Relaxed structures: InAs/InAs0.375P0.625 on InAs0.5P0.5(001)

Each layer is strained to the substrate's lattice, and an alloy is one quasirandom cell.

A superlattice of the two layers (As35In48P13), relaxed in r2SCAN:
96
Lattice="8.4655 0 0 0 8.4655 0 0 0 36.3891" pbc="T T T"
In 4.245 4.236 0.808
In 8.453 4.267 0.78
In 8.453 8.431 0.78
In 4.245 8.462 0.808
As 2.109 4.239 2.327
As 2.109 8.459 2.327
As 6.357 4.239 2.352
As 6.357 8.459 2.352
In 2.109 2.116 3.869
In 6.357 2.116 3.885
In 2.116 6.349 3.882
In 6.35 6.349 3.897
As 0.004 2.116 5.432
As 4.229 2.116 5.417
As 0.004 6.349 5.435
As 4.229 6.349 5.433
In 0.002 0.001 6.977
In 4.232 0.003 6.971
In 0.001 4.232 6.977
In 4.232 4.229 6.971
As 2.118 0.001 8.52
As 6.348 0.001 8.52
As 2.118 4.232 8.52
As 6.348 4.232 8.52
In 2.117 2.116 10.063
In 6.349 2.116 10.067
In 2.117 6.349 10.063
In 6.349 6.349 10.066
As 0.003 2.116 11.61
As 4.23 2.116 11.61
As 0.003 6.349 11.612
As 4.23 6.349 11.61
In 0.005 0.002 13.157
In 4.228 0 13.154
In 0.005 4.231 13.157
In 4.228 4.233 13.154
As 2.118 0.004 14.712
As 6.348 0.004 14.689
As 2.118 4.229 14.712
As 6.348 4.229 14.689
In 6.339 2.116 16.236
In 6.35 6.349 16.222
In 2.127 2.116 16.268
In 2.116 6.349 16.254
As 4.249 2.116 17.811
As 8.45 2.116 17.781
As 4.249 6.349 17.781
As 8.45 6.349 17.781
In 8.418 0.001 19.322
In 4.281 4.248 19.343
In 8.418 4.232 19.322
In 4.281 8.45 19.343
As 2.109 4.243 20.818
P 6.358 4.242 20.832
As 2.109 8.455 20.818
P 6.358 8.456 20.832
In 2.115 2.116 22.337
In 6.352 2.116 22.266
In 6.389 6.349 22.301
In 2.074 6.349 22.371
As 4.252 2.116 23.839
As 8.448 2.116 23.841
As 4.249 6.349 23.832
P 8.447 6.349 23.824
In 8.459 4.283 25.324
In 8.459 8.415 25.324
In 4.236 4.236 25.375
In 4.236 8.462 25.375
P 2.099 4.248 26.792
P 6.364 4.248 26.791
P 2.099 8.45 26.792
P 6.364 8.45 26.791
In 2.067 2.116 28.219
In 6.394 2.116 28.2
In 6.352 6.349 28.246
In 2.113 6.349 28.265
As 4.242 2.116 29.701
P 8.452 2.116 29.7
P 4.245 6.349 29.694
P 8.453 6.349 29.697
In 8.424 4.235 31.138
In 8.424 8.463 31.138
In 4.277 4.283 31.188
In 4.277 8.415 31.188
As 2.101 4.252 32.654
P 6.367 4.251 32.655
As 2.101 8.446 32.654
P 6.367 8.447 32.655
In 6.353 2.116 34.075
In 6.406 6.349 34.134
In 2.116 2.116 34.158
In 2.058 6.349 34.218
As 4.258 2.116 35.657
As 8.443 2.116 35.661
As 4.254 6.349 35.653
P 8.441 6.349 35.684
